Relaxed point defects in Cu2ZnSiTe2Se2 (C2)

Each is one defect in a periodic cell, named by the atoms that it adds and removes. Nearby atoms may have rearranged, and its site needn't be the most stable one. Unless it was free, the lattice is the bulk crystal's, which may come from another functional.

Te in place of one Cu atom (Cu11Se12Si6Te13Zn6, charge +2, atomic moments summing to 0.7 μB), loosely relaxed in r2SCAN:
48
Lattice="-3.8809 8.6401 -5.1669 3.8809 8.6401 5.1669 5.02 0 -10.3143" pbc="T T T"
Cu 2.505 5.733 -11.838
Cu 2.638 11.357 -11.776
Te 0.705 7.381 -11.113
Zn 5.091 8.557 -10.161
Te 2.906 4.451 -9.686
Te 3.018 10.126 -9.554
Cu 1.11 8.567 -8.897
Se 5.073 1.899 -8.451
Se -0.748 10.002 -8.388
Se 5.65 12.899 -8.381
Se 5.697 7.095 -8.281
Si 3.804 5.856 -7.75
Si 3.79 11.674 -7.708
Se 1.92 7.096 -7.17
Se 1.915 12.904 -7.081
Cu -0.005 5.744 -6.601
Cu 0.074 11.414 -6.621
Cu 6.349 8.601 -6.542
Te -1.834 7.347 -5.869
Te 4.584 4.365 -5.806
Te 4.483 10.151 -5.788
Zn 2.536 2.784 -5.177
Zn 2.587 8.401 -5.214
Zn 2.58 14.37 -5.176
Te 0.539 4.382 -4.521
Te 6.921 7.272 -4.482
Te 0.567 10.123 -4.505
Cu 5.092 5.683 -3.701
Cu 4.975 11.505 -3.7
Se 3.217 7.11 -3.217
Se 3.116 12.943 -3.196
Te -1.608 9.091 -2.881
Si 1.261 0.115 -2.63
Si 1.428 5.796 -2.627
Si 7.475 8.866 -2.608
Si 1.267 11.701 -2.568
Se -0.603 12.928 -1.975
Se 5.628 10.045 -1.927
Se -0.38 6.905 -1.724
Cu 3.804 8.578 -1.429
Te 2.089 4.316 -0.69
Te 1.979 10.163 -0.696
Zn -0.147 2.994 -0.424
Zn 0.081 14.37 -0.016
Te 4.412 7.25 0.63
Cu 2.54 5.706 1.406
Cu 2.523 11.503 1.384
Se 3.204 9.96 3.076

Te in place of one Zn atom (Cu12Se12Si6Te13Zn5, charge +1, atomic moments summing to 0.6 μB), relaxed in r2SCAN:
48
Lattice="-3.8809 8.6401 -5.1669 3.8809 8.6401 5.1669 5.02 0 -10.3143" pbc="T T T"
Se 1.871 9.857 -12.994
Si -0.116 8.7 -12.729
Cu 2.548 5.772 -11.717
Cu 2.616 11.642 -11.562
Te 0.616 7.176 -10.84
Te 3.048 4.47 -9.613
Te 3.052 10.154 -9.572
Cu 1.118 8.659 -8.831
Se -0.78 10.053 -8.367
Se 5.627 7.165 -8.318
Se 5.619 12.979 -8.317
Si 3.76 5.945 -7.699
Si 3.786 11.677 -7.709
Se 1.894 12.925 -7.187
Se 1.888 7.192 -7.101
Cu -0.024 5.814 -6.579
Cu 6.369 8.647 -6.581
Cu -0.035 11.606 -6.626
Te -1.922 7.344 -5.866
Te 4.51 4.44 -5.804
Te 4.546 10.226 -5.778
Zn 2.511 2.822 -5.158
Zn 2.516 8.627 -5.157
Zn 2.515 14.181 -5.158
Te 0.513 4.441 -4.512
Te 6.946 7.345 -4.451
Te 0.482 10.223 -4.539
Cu 5.05 5.814 -3.736
Cu -1.343 8.645 -3.735
Cu 5.063 11.606 -3.688
Se 3.139 7.192 -3.212
Se 3.133 12.924 -3.128
Si 1.267 5.945 -2.616
Si 1.24 11.676 -2.608
Se -0.6 7.165 -1.998
Se -0.592 12.977 -1.996
Se 5.808 10.052 -1.949
Cu 3.911 8.659 -1.482
Te 1.98 4.469 -0.7
Te 1.974 10.153 -0.746
Te 0.002 2.072 -0.002
Zn 0.002 8.536 -0.001
Zn 0.001 14.337 0
Te 4.413 7.174 0.524
Cu 2.408 11.641 1.246
Cu 2.482 5.772 1.404
Si 5.143 8.7 2.412
Se 3.156 9.856 2.676

Te in place of one Si atom (Cu12Se12Si5Te13Zn6, charge +2), relaxed in r2SCAN:
48
Lattice="-3.8809 8.6401 -5.1669 3.8809 8.6401 5.1669 5.02 0 -10.3143" pbc="T T T"
Se 2.224 10.203 -13.643
Cu 2.577 11.554 -11.761
Cu 2.613 5.656 -11.739
Te 0.75 7.129 -10.875
Zn 4.943 8.533 -10.298
Te 3.049 4.333 -9.626
Te 2.982 10.182 -9.642
Cu 1.127 8.591 -8.873
Se 5.622 7.146 -8.361
Se -0.749 10.03 -8.352
Se 5.631 12.927 -8.341
Te 3.767 0.357 -7.737
Si 3.766 5.887 -7.735
Si 3.767 11.665 -7.733
Se 1.91 7.146 -7.109
Se 1.902 12.927 -7.127
Cu 0.007 5.766 -6.58
Cu 6.406 8.588 -6.594
Cu 0.017 11.515 -6.632
Te 4.483 4.333 -5.843
Te -1.873 7.296 -5.828
Te 4.554 10.181 -5.825
Zn 2.59 8.533 -5.172
Zn 2.394 2.794 -5.096
Zn 2.481 14.307 -5.143
Te 6.784 7.121 -4.597
Te 0.463 4.439 -4.461
Te 0.632 10.199 -4.548
Cu -1.141 8.601 -3.78
Cu 4.918 5.655 -3.728
Cu 4.955 11.554 -3.704
Se 3.124 7.161 -3.181
Se 3.102 12.966 -3.165
Si 1.257 0.137 -2.576
Si 1.256 5.907 -2.577
Si 1.258 11.679 -2.577
Se -0.612 7.16 -1.973
Se -0.59 12.963 -1.992
Se 5.308 10.202 -1.826
Cu 3.653 8.6 -1.372
Te 2.048 4.439 -0.694
Te 1.881 10.199 -0.606
Zn 0.117 2.795 -0.059
Zn 0.034 14.301 -0.014
Te 4.385 7.297 0.676
Cu 2.505 5.765 1.425
Cu 2.497 11.515 1.481
Se 3.261 10.028 3.199

Te in place of one Si atom (Cu12Se12Si5Te13Zn6, charge +1, atomic moments summing to 0.8 μB), loosely relaxed in r2SCAN:
48
Lattice="-3.8809 8.6401 -5.1669 3.8809 8.6401 5.1669 5.02 0 -10.3143" pbc="T T T"
Se 2.253 10.197 -13.658
Cu 2.587 11.543 -11.763
Cu 2.605 5.655 -11.729
Te 0.746 7.135 -10.872
Zn 4.931 8.548 -10.292
Te 3.049 4.323 -9.62
Te 2.969 10.183 -9.63
Cu 1.124 8.583 -8.858
Se 5.617 7.139 -8.366
Se -0.752 10.033 -8.353
Se 5.629 12.926 -8.341
Te 3.769 0.405 -7.738
Si 3.766 5.883 -7.735
Si 3.767 11.675 -7.733
Se 1.915 7.139 -7.103
Se 1.904 12.926 -7.127
Cu 0.008 5.757 -6.58
Cu 6.408 8.582 -6.609
Cu 0.025 11.505 -6.624
Te 4.483 4.323 -5.849
Te -1.867 7.298 -5.84
Te 4.564 10.182 -5.836
Zn 2.601 8.547 -5.178
Zn 2.482 14.325 -5.15
Zn 2.39 2.799 -5.104
Te 6.787 7.13 -4.599
Te 0.457 4.433 -4.457
Te 0.647 10.2 -4.535
Cu -1.115 8.581 -3.785
Cu 4.926 5.653 -3.739
Cu 4.946 11.543 -3.703
Se 3.119 7.149 -3.19
Se 3.099 12.97 -3.172
Si 1.256 0.154 -2.577
Si 1.257 5.905 -2.577
Si 1.257 11.691 -2.578
Se -0.607 7.148 -1.965
Se -0.586 12.969 -1.984
Se 5.281 10.195 -1.81
Cu 3.628 8.581 -1.368
Te 2.056 4.433 -0.697
Te 1.866 10.202 -0.619
Zn 0.121 2.8 -0.049
Zn 0.034 14.323 -0.007
Te 4.38 7.296 0.685
Cu 2.504 5.757 1.426
Cu 2.488 11.505 1.472
Se 3.264 10.033 3.2

Cu in place of one Se atom (Cu13Se11Si6Te12Zn6, charge -1), loosely relaxed in r2SCAN:
48
Lattice="-3.8809 8.6401 -5.1669 3.8809 8.6401 5.1669 5.02 0 -10.3143" pbc="T T T"
Cu 2.986 11.559 -12.351
Cu 2.576 5.669 -11.729
Te 0.574 7.124 -10.98
Zn 4.913 8.456 -10.37
Zn 5.102 14.479 -10.151
Te 2.978 10.198 -9.842
Te 3.166 4.259 -9.675
Cu 1.16 8.58 -8.979
Se -0.742 10.002 -8.375
Se 5.673 12.863 -8.354
Se 5.596 7.15 -8.333
Cu 5.058 1.694 -7.818
Si 3.755 5.825 -7.779
Si 3.768 11.625 -7.833
Se 1.901 7.126 -7.169
Se 1.92 12.861 -7.172
Cu 6.456 8.621 -6.568
Cu 0.078 11.417 -6.613
Cu -0.079 5.892 -6.448
Te 4.578 4.13 -6.043
Te 4.527 10.16 -5.879
Te -1.872 7.589 -5.619
Zn 2.446 2.682 -5.225
Zn 2.561 8.511 -5.205
Zn 2.507 14.22 -5.093
Te 0.506 4.358 -4.505
Te 6.812 7.216 -4.458
Te 0.616 10.207 -4.424
Cu 4.989 5.521 -3.882
Cu -1.828 9.732 -3.877
Cu 5.054 11.471 -3.717
Se 3.136 7.037 -3.284
Se 3.238 12.952 -3.072
Si 1.23 0.182 -2.552
Si 1.227 5.883 -2.614
Si 7.46 8.75 -2.473
Si 1.372 11.709 -2.511
Se -0.635 7.14 -2.086
Se 5.483 9.906 -1.922
Se -0.343 13.146 -1.94
Cu 3.68 8.441 -1.425
Te 2.144 4.465 -0.74
Te 1.921 10.089 -0.621
Zn 0.488 2.817 0.446
Te 4.408 7.26 0.725
Cu 2.461 5.773 1.43
Cu 2.552 11.41 1.463
Se 3.322 10.081 3.299

Cu in place of one Se atom (Cu13Se11Si6Te12Zn6, charge -3), relaxed in r2SCAN:
48
Lattice="-3.8809 8.6401 -5.1669 3.8809 8.6401 5.1669 5.02 0 -10.3143" pbc="T T T"
Cu 1.569 9.943 -12.907
Cu 2.863 11.858 -12.905
Cu 2.602 5.733 -11.696
Te 0.445 6.988 -10.96
Te 2.715 10.018 -10.574
Zn 4.814 8.529 -10.492
Zn 5.15 14.444 -10
Zn 5.163 2.599 -9.797
Te 3.092 4.353 -9.609
Cu 1.148 8.58 -9.105
Se 5.553 7.258 -8.381
Se -0.733 9.982 -8.346
Se 5.702 12.883 -8.241
Si 3.71 11.431 -7.919
Si 3.74 5.935 -7.738
Se 1.902 7.273 -7.155
Se 1.851 12.787 -7.107
Cu 6.404 8.621 -6.53
Cu -0.027 11.399 -6.52
Cu -0.013 5.962 -6.409
Te 4.65 4.266 -6.022
Te 4.59 10.22 -5.696
Te -1.866 7.604 -5.603
Zn 2.586 2.723 -5.202
Zn 2.715 8.525 -5.137
Zn 2.37 14.115 -5.115
Te 0.599 4.359 -4.514
Te 6.84 7.181 -4.45
Te 0.732 10.206 -4.364
Cu -1.731 9.919 -4.243
Cu 5.038 5.504 -3.789
Cu 5.064 11.534 -3.566
Se 3.192 7.041 -3.208
Se 3.215 13.006 -3.001
Si 1.293 5.844 -2.572
Si 1.21 0.169 -2.546
Si 7.556 8.691 -2.474
Si 1.375 11.737 -2.448
Se -0.564 7.097 -2.154
Se 5.628 9.918 -1.859
Se -0.336 13.154 -1.861
Cu 3.756 8.512 -1.379
Te 1.972 4.358 -0.657
Te 1.937 10.116 -0.578
Te 4.336 7.238 0.759
Cu 2.374 5.702 1.481
Cu 2.563 11.496 1.478
Se 3.281 10.067 3.284

Cu in place of one Se atom (Cu13Se11Si6Te12Zn6, charge -2, atomic moments summing to 0.6 μB), loosely relaxed in r2SCAN:
48
Lattice="-3.8809 8.6401 -5.1669 3.8809 8.6401 5.1669 5.02 0 -10.3143" pbc="T T T"
Cu 2.82 12.036 -13.048
Cu 1.507 10.179 -12.71
Cu 2.586 5.72 -11.728
Te 0.497 7.022 -10.943
Zn 4.848 8.504 -10.436
Te 2.798 10.09 -10.209
Zn 5.143 14.485 -10.052
Zn 5.213 2.604 -9.819
Te 3.099 4.317 -9.655
Cu 1.165 8.538 -9.007
Se 5.576 7.203 -8.368
Se -0.739 9.976 -8.367
Se 5.683 12.871 -8.3
Si 3.728 11.521 -7.905
Si 3.748 5.879 -7.768
Si 3.713 0.12 -7.572
Se 1.876 12.813 -7.168
Se 1.9 7.168 -7.133
Cu 0.004 11.425 -6.588
Cu 6.416 8.612 -6.545
Cu -0.061 5.887 -6.423
Te 4.646 4.215 -6.05
Te 4.536 10.175 -5.793
Te -1.852 7.592 -5.605
Zn 2.533 2.702 -5.217
Zn 2.632 8.507 -5.149
Zn 2.42 14.129 -5.119
Te 0.568 4.344 -4.496
Te 6.88 7.256 -4.416
Te 0.668 10.216 -4.406
Cu -1.791 9.835 -4.049
Cu 5.062 5.55 -3.848
Cu 5.057 11.49 -3.649
Se 3.181 7.031 -3.239
Se 3.219 12.959 -3.04
Si 1.273 5.858 -2.579
Si 1.224 0.16 -2.544
Si 1.371 11.706 -2.474
Se -0.59 7.119 -2.125
Se 5.593 9.915 -1.89
Se -0.33 13.126 -1.851
Cu 3.744 8.478 -1.404
Te 2.004 4.372 -0.682
Te 1.939 10.086 -0.602
Te 4.363 7.232 0.741
Cu 2.433 5.706 1.465
Cu 2.548 11.448 1.47
Se 3.294 10.058 3.297

Cu in place of one Te atom (Cu13Se12Si6Te11Zn6, charge -3), relaxed in r2SCAN:
48
Lattice="-3.8809 8.6401 -5.1669 3.8809 8.6401 5.1669 5.02 0 -10.3143" pbc="T T T"
Se 1.767 10.302 -13.406
Cu 2.451 5.826 -11.818
Cu 2.708 11.614 -11.7
Te 0.619 7.431 -11.101
Zn 4.991 2.837 -10.285
Zn 4.939 14.232 -10.321
Te 3.003 4.463 -9.751
Te 2.947 10.268 -9.603
Cu 1.112 8.596 -8.869
Se 5.597 7.267 -8.58
Se 5.689 12.868 -8.352
Se -0.769 10.023 -8.3
Si 3.951 5.761 -7.732
Si 3.824 11.651 -7.648
Se 1.975 7.096 -7.178
Se 1.996 12.9 -6.967
Cu 6.38 8.425 -6.608
Cu 0.022 11.531 -6.593
Cu 0.01 5.823 -6.498
Cu 4.827 4.777 -5.944
Te 4.615 10.102 -5.764
Te -1.96 7.299 -5.744
Zn 2.595 8.448 -5.221
Zn 2.661 14.437 -5.105
Zn 3.151 3.41 -4.91
Te 6.466 6.53 -4.903
Te 0.605 10.132 -4.525
Te 0.573 4.41 -4.449
Cu -1.463 8.839 -3.744
Cu 5.101 11.498 -3.651
Cu 4.544 5.101 -3.628
Se 3.216 12.973 -3.156
Se 3.174 7.103 -3.145
Si 7.455 8.927 -2.82
Si 1.359 11.684 -2.659
Si 1.208 5.973 -2.579
Si 1.272 0.15 -2.538
Se -0.496 12.955 -2.112
Se -0.668 7.248 -2.048
Se 5.864 10.325 -1.729
Cu 4.035 8.761 -1.459
Te 1.985 4.426 -0.696
Te 2.019 10.193 -0.717
Zn -0.076 8.684 -0.104
Te 4.446 7.329 0.661
Cu 2.493 5.843 1.357
Cu 2.594 11.452 1.462
Se 3.235 9.956 3.256

Cu in place of one Te atom (Cu13Se12Si6Te11Zn6, charge -2, atomic moments summing to 0.6 μB), loosely relaxed in r2SCAN:
48
Lattice="-3.8809 8.6401 -5.1669 3.8809 8.6401 5.1669 5.02 0 -10.3143" pbc="T T T"
Se 1.692 10.158 -13.501
Cu 2.48 5.773 -11.796
Cu 2.526 11.544 -11.778
Te 0.628 7.349 -11.055
Zn 4.95 14.263 -10.354
Zn 4.975 2.84 -10.339
Te 3.013 4.448 -9.697
Te 2.931 10.267 -9.648
Cu 1.163 8.579 -8.851
Se 5.628 7.291 -8.557
Se 5.679 12.896 -8.377
Se -0.734 10.003 -8.328
Si 4.005 5.791 -7.719
Si 3.807 11.675 -7.707
Se 1.998 7.076 -7.174
Se 1.98 12.9 -6.97
Cu 6.387 8.522 -6.629
Cu 0.002 11.51 -6.603
Cu 0.054 5.774 -6.52
Cu 4.874 4.846 -5.893
Te -1.923 7.262 -5.805
Te 4.568 10.136 -5.827
Zn 2.542 8.496 -5.244
Zn 2.623 14.378 -5.074
Te 6.604 6.853 -4.713
Zn 3.324 3.573 -4.567
Te 0.634 4.379 -4.465
Te 0.543 10.14 -4.514
Cu -1.466 8.744 -3.769
Cu 5.07 11.477 -3.705
Cu 4.743 5.381 -3.6
Se 3.126 7.15 -3.173
Se 3.179 12.926 -3.138
Si 7.481 8.788 -2.71
Si 1.278 0.151 -2.569
Si 1.202 5.958 -2.591
Si 1.285 11.678 -2.628
Se -0.628 12.933 -2.068
Se -0.672 7.22 -2.039
Se 5.827 10.152 -1.884
Cu 3.979 8.689 -1.479
Te 1.988 4.43 -0.696
Te 2.007 10.184 -0.717
Zn -0.076 8.68 -0.105
Te 4.437 7.31 0.656
Cu 2.491 5.829 1.375
Cu 2.582 11.486 1.416
Se 3.256 9.989 3.205

Cu in place of one Si atom (Cu13Se12Si5Te12Zn6, charge -3), loosely relaxed in r2SCAN:
48
Lattice="-3.8809 8.6401 -5.1669 3.8809 8.6401 5.1669 5.02 0 -10.3143" pbc="T T T"
Se 1.865 10.045 -13.496
Cu 2.549 11.514 -11.789
Cu 2.48 5.732 -11.677
Te 0.621 7.288 -10.991
Zn 4.918 8.56 -10.322
Zn 4.931 14.377 -10.314
Te 3.056 4.348 -9.632
Te 2.951 10.187 -9.627
Cu 1.101 8.565 -8.886
Se 5.601 7.159 -8.367
Se -0.767 10.053 -8.365
Se 5.635 12.938 -8.339
Cu 3.767 0.203 -7.733
Si 3.767 5.865 -7.735
Si 3.767 11.688 -7.733
Se 1.932 7.159 -7.102
Se 1.897 12.938 -7.128
Cu 0.012 5.764 -6.587
Cu 6.427 8.563 -6.583
Cu 0.021 11.501 -6.598
Te 4.476 4.349 -5.837
Te -1.876 7.302 -5.844
Te 4.581 10.187 -5.841
Zn 2.414 2.726 -5.285
Zn 2.602 14.378 -5.154
Zn 2.614 8.561 -5.146
Te 0.496 4.423 -4.47
Te 6.913 7.289 -4.477
Te 0.59 10.153 -4.508
Cu 5.057 5.731 -3.791
Cu -1.332 8.656 -3.748
Cu 4.987 11.512 -3.68
Se 3.157 7.146 -3.166
Se 3.102 12.934 -3.168
Si 1.256 0.169 -2.578
Si 1.257 5.935 -2.578
Si 1.258 11.672 -2.576
Se -0.642 7.147 -1.989
Se 5.667 10.044 -1.972
Se -0.588 12.934 -1.987
Cu 3.843 8.654 -1.406
Te 2.016 4.423 -0.685
Te 1.922 10.151 -0.644
Zn 0.098 2.725 0.129
Te 4.389 7.3 0.689
Cu 2.5 5.764 1.433
Cu 2.492 11.502 1.445
Se 3.278 10.053 3.211

Cu in place of one Si atom (Cu13Se12Si5Te12Zn6, charge -2, atomic moments summing to 0.8 μB), loosely relaxed in r2SCAN:
48
Lattice="-3.8809 8.6401 -5.1669 3.8809 8.6401 5.1669 5.02 0 -10.3143" pbc="T T T"
Se 1.84 10.064 -13.495
Cu 2.554 11.521 -11.795
Cu 2.49 5.732 -11.678
Te 0.624 7.286 -10.975
Zn 4.943 8.547 -10.323
Zn 4.931 14.365 -10.304
Te 3.05 4.349 -9.633
Te 2.974 10.185 -9.638
Cu 1.124 8.578 -8.881
Se 5.607 7.152 -8.364
Se -0.761 10.044 -8.363
Se 5.634 12.94 -8.332
Cu 3.768 0.172 -7.733
Si 3.766 5.865 -7.733
Si 3.767 11.677 -7.734
Se 1.925 7.153 -7.104
Se 1.898 12.938 -7.137
Cu 0.001 5.769 -6.58
Cu 6.408 8.577 -6.587
Cu 0.025 11.506 -6.607
Te 4.483 4.348 -5.834
Te -1.886 7.3 -5.828
Te 4.56 10.185 -5.83
Zn 2.426 2.734 -5.261
Zn 2.6 14.361 -5.164
Zn 2.59 8.549 -5.146
Te 0.494 4.415 -4.479
Te 6.906 7.289 -4.491
Te 0.57 10.161 -4.508
Cu 5.045 5.732 -3.79
Cu -1.349 8.67 -3.739
Cu 4.982 11.52 -3.672
Se 3.156 7.147 -3.158
Se 3.105 12.941 -3.167
Si 1.256 0.161 -2.578
Si 1.257 5.915 -2.578
Si 1.257 11.675 -2.577
Se -0.643 7.148 -1.997
Se 5.693 10.06 -1.974
Se -0.59 12.942 -1.985
Cu 3.862 8.667 -1.415
Te 2.018 4.416 -0.677
Te 1.944 10.159 -0.646
Zn 0.087 2.734 0.105
Te 4.398 7.298 0.674
Cu 2.51 5.767 1.427
Cu 2.487 11.506 1.453
Se 3.274 10.044 3.208

Zn in place of one Se atom (Cu12Se11Si6Te12Zn7, charge -2), relaxed in r2SCAN:
48
Lattice="-3.8809 8.6401 -5.1669 3.8809 8.6401 5.1669 5.02 0 -10.3143" pbc="T T T"
Zn 1.645 10.086 -13.574
Cu 3.127 11.055 -12.017
Cu 2.445 5.797 -11.811
Te 0.488 7.213 -11.009
Zn 4.921 8.512 -10.351
Zn 5.001 2.636 -10.335
Te 2.973 4.447 -9.729
Te 2.968 10.158 -9.652
Cu 1.102 8.54 -8.926
Se 5.586 7.133 -8.358
Se -0.782 10.011 -8.395
Se 5.634 12.906 -8.375
Si 3.725 5.839 -7.794
Si 3.678 0.186 -7.75
Si 3.759 11.641 -7.734
Se 1.874 12.887 -7.167
Se 1.893 7.145 -7.11
Cu 6.403 8.573 -6.596
Cu -0.034 11.494 -6.644
Cu -0.147 5.923 -6.469
Te 4.616 4.139 -6.086
Te 4.584 10.191 -5.804
Te -1.931 7.579 -5.643
Zn 2.505 2.738 -5.255
Zn 2.61 8.553 -5.188
Zn 2.456 14.256 -5.151
Te 0.539 4.392 -4.542
Te 6.816 7.211 -4.495
Te 0.653 10.213 -4.543
Cu 4.997 5.512 -3.939
Cu 5.012 11.564 -3.681
Se 3.181 7.051 -3.285
Cu -1.197 9.161 -3.16
Se 3.153 13.003 -3.101
Si 1.204 0.155 -2.605
Si 1.288 5.869 -2.608
Si 1.305 11.711 -2.606
Se -0.611 7.128 -2.038
Se 5.586 9.974 -1.966
Se -0.512 12.993 -1.968
Cu 3.772 8.495 -1.463
Te 1.943 4.359 -0.718
Te 1.923 10.107 -0.729
Zn 0.042 14.428 0.039
Te 4.339 7.227 0.689
Cu 2.489 11.512 1.294
Cu 2.43 5.694 1.401
Se 3.19 10.017 3.029

Zn in place of one Se atom (Cu12Se11Si6Te12Zn7, charge -1, atomic moments summing to 0.6 μB), relaxed in r2SCAN:
48
Lattice="-3.8809 8.6401 -5.1669 3.8809 8.6401 5.1669 5.02 0 -10.3143" pbc="T T T"
Zn 1.571 10.075 -13.514
Cu 3.083 11.108 -12.04
Cu 2.466 5.771 -11.808
Te 0.527 7.241 -11.042
Zn 4.932 8.515 -10.341
Te 2.992 4.396 -9.723
Te 2.965 10.151 -9.669
Cu 1.098 8.538 -8.928
Se 5.597 7.127 -8.362
Se -0.772 10.015 -8.391
Se 5.639 12.897 -8.38
Si 3.747 5.826 -7.785
Si 3.759 11.65 -7.764
Se 1.891 12.895 -7.17
Se 1.902 7.123 -7.13
Cu 6.389 8.575 -6.599
Cu -0.002 11.488 -6.647
Cu -0.122 5.902 -6.466
Te 4.621 4.119 -6.084
Te 4.561 10.187 -5.842
Te -1.911 7.555 -5.63
Zn 2.496 2.736 -5.253
Zn 2.601 8.529 -5.193
Zn 2.487 14.276 -5.154
Te 0.519 4.381 -4.526
Te 6.781 7.18 -4.516
Te 0.667 10.228 -4.529
Cu 4.966 5.492 -3.932
Cu 4.986 11.54 -3.708
Se 3.161 7.036 -3.272
Cu -1.253 9.174 -3.266
Se 3.17 13.012 -3.107
Si 1.232 0.152 -2.577
Si 1.25 5.883 -2.616
Si 7.464 8.798 -2.619
Si 1.33 11.719 -2.588
Se -0.64 7.165 -2.044
Se 5.545 9.97 -1.968
Se -0.495 12.997 -1.965
Cu 3.748 8.483 -1.452
Te 2.002 4.4 -0.712
Te 1.929 10.111 -0.706
Zn 0.028 2.753 -0.055
Zn 0.041 14.426 0.044
Te 4.37 7.243 0.704
Cu 2.465 5.718 1.423
Cu 2.498 11.48 1.35
Se 3.22 10.019 3.115

Zn in place of one Te atom (Cu12Se12Si6Te11Zn7, charge -2), loosely relaxed in r2SCAN:
48
Lattice="-3.8809 8.6401 -5.1669 3.8809 8.6401 5.1669 5.02 0 -10.3143" pbc="T T T"
Se 1.725 10.295 -13.421
Cu 2.448 5.824 -11.816
Cu 2.778 11.52 -11.737
Te 0.611 7.413 -11.101
Zn 4.991 2.851 -10.306
Zn 4.955 14.239 -10.331
Te 2.993 4.465 -9.742
Te 2.946 10.247 -9.599
Cu 1.114 8.585 -8.889
Se 5.611 7.271 -8.568
Se 5.69 12.88 -8.357
Se -0.753 10.012 -8.291
Si 3.911 5.84 -7.799
Si 3.823 11.664 -7.667
Se 1.964 7.109 -7.176
Se 1.972 12.891 -6.992
Cu 6.364 8.451 -6.6
Cu 0.012 11.515 -6.578
Cu 0.004 5.818 -6.502
Zn 4.863 4.664 -5.96
Te -1.955 7.314 -5.751
Te 4.6 10.129 -5.774
Zn 2.582 8.484 -5.222
Zn 2.631 14.433 -5.124
Te 6.498 6.602 -4.852
Zn 3.098 3.405 -4.727
Te 0.589 10.133 -4.508
Te 0.571 4.414 -4.447
Cu -1.481 8.845 -3.727
Cu 4.574 5.194 -3.644
Cu 5.079 11.502 -3.646
Se 3.163 7.129 -3.157
Se 3.21 12.987 -3.167
Si 7.44 8.912 -2.787
Si 1.365 11.689 -2.656
Si 1.201 5.99 -2.579
Si 1.255 0.155 -2.548
Se -0.496 12.959 -2.106
Se -0.677 7.252 -2.04
Se 5.858 10.322 -1.741
Cu 4.035 8.763 -1.47
Te 1.984 4.434 -0.707
Te 2.027 10.195 -0.717
Zn -0.066 8.688 -0.112
Te 4.431 7.335 0.656
Cu 2.497 5.832 1.353
Cu 2.581 11.457 1.457
Se 3.228 9.967 3.25

Zn in place of one Te atom (Cu12Se12Si6Te11Zn7, charge -4), loosely relaxed in r2SCAN:
48
Lattice="-3.8809 8.6401 -5.1669 3.8809 8.6401 5.1669 5.02 0 -10.3143" pbc="T T T"
Se 1.866 10.153 -13.421
Se 3.578 12.964 -12.127
Cu 2.46 5.723 -11.826
Cu 1.908 11.372 -11.381
Te 0.646 7.36 -11.122
Zn 4.671 14.283 -10.409
Te 3.162 4.473 -9.715
Te 2.967 10.101 -9.518
Cu 1.054 8.496 -8.862
Se 5.612 7.425 -8.631
Se 5.65 12.896 -8.445
Se -0.758 9.99 -8.333
Si 3.942 6.004 -7.78
Si 3.81 11.669 -7.699
Se 1.947 7.12 -7.134
Se 1.951 12.893 -7.04
Cu 6.398 8.547 -6.651
Cu 0.035 11.425 -6.572
Cu -0.002 5.714 -6.52
Zn 5.099 5.005 -6.027
Te -2.02 7.171 -5.79
Te 4.612 10.172 -5.792
Zn 2.539 8.554 -5.2
Zn 3.454 3.276 -5.14
Zn 2.696 14.367 -5.082
Te 6.387 6.979 -4.607
Te 0.749 4.343 -4.494
Te 0.612 10.16 -4.466
Cu -1.361 8.677 -3.808
Cu 4.617 5.28 -3.691
Cu 5.311 11.446 -3.669
Se 3.466 12.939 -3.259
Se 3.139 7.147 -3.146
Si 7.561 8.904 -2.802
Si 1.287 0.113 -2.551
Si 1.243 5.926 -2.6
Si 1.282 12.066 -2.648
Se -0.647 7.169 -2.052
Se 5.919 10.237 -1.727
Cu 4.026 8.707 -1.36
Te 2.049 10.277 -0.793
Te 2.076 4.44 -0.689
Zn 0.017 8.781 -0.257
Zn 0.121 2.823 0.07
Te 4.415 7.213 0.723
Cu 2.64 11.477 1.39
Cu 2.362 5.806 1.479
Se 3.299 10.009 3.246

Zn in place of one Te atom (Cu12Se12Si6Te11Zn7, charge -3, atomic moments summing to 0.6 μB), loosely relaxed in r2SCAN:
48
Lattice="-3.8809 8.6401 -5.1669 3.8809 8.6401 5.1669 5.02 0 -10.3143" pbc="T T T"
Se 1.735 10.062 -13.469
Se 3.458 13.058 -12.079
Cu 2.513 5.704 -11.82
Cu 1.8 11.351 -11.448
Te 0.65 7.285 -11.068
Zn 4.758 14.242 -10.41
Te 3.149 4.474 -9.674
Te 2.981 10.132 -9.598
Cu 1.082 8.556 -8.887
Se 5.609 7.444 -8.587
Se -0.748 10.008 -8.353
Se 5.676 12.885 -8.445
Si 3.915 6.055 -7.752
Si 3.818 11.657 -7.745
Se 1.915 7.162 -7.158
Se 1.957 12.876 -7.064
Cu 6.423 8.595 -6.626
Cu 0.026 11.425 -6.57
Cu 0.027 5.714 -6.544
Zn 5.022 5.012 -5.991
Te -1.984 7.167 -5.82
Te 4.578 10.175 -5.824
Zn 2.491 8.583 -5.211
Zn 2.647 14.29 -5.067
Zn 3.47 3.321 -5.025
Te 0.77 4.342 -4.516
Te 6.652 7.177 -4.482
Te 0.567 10.176 -4.441
Cu -1.395 8.656 -3.811
Cu 4.811 5.498 -3.653
Cu 5.268 11.437 -3.708
Se 3.136 7.167 -3.187
Se 3.429 12.897 -3.232
Si 1.3 0.11 -2.575
Si 1.268 5.911 -2.617
Si 7.561 8.797 -2.641
Si 1.261 12.032 -2.589
Se -0.621 7.154 -2.061
Se 5.861 10.095 -1.849
Cu 3.991 8.619 -1.4
Te 2.08 10.239 -0.788
Te 2.074 4.442 -0.679
Zn 0.041 8.756 -0.244
Zn 0.079 2.833 0.016
Te 4.412 7.192 0.718
Cu 2.664 11.471 1.361
Cu 2.349 5.823 1.477
Se 3.318 10.021 3.212
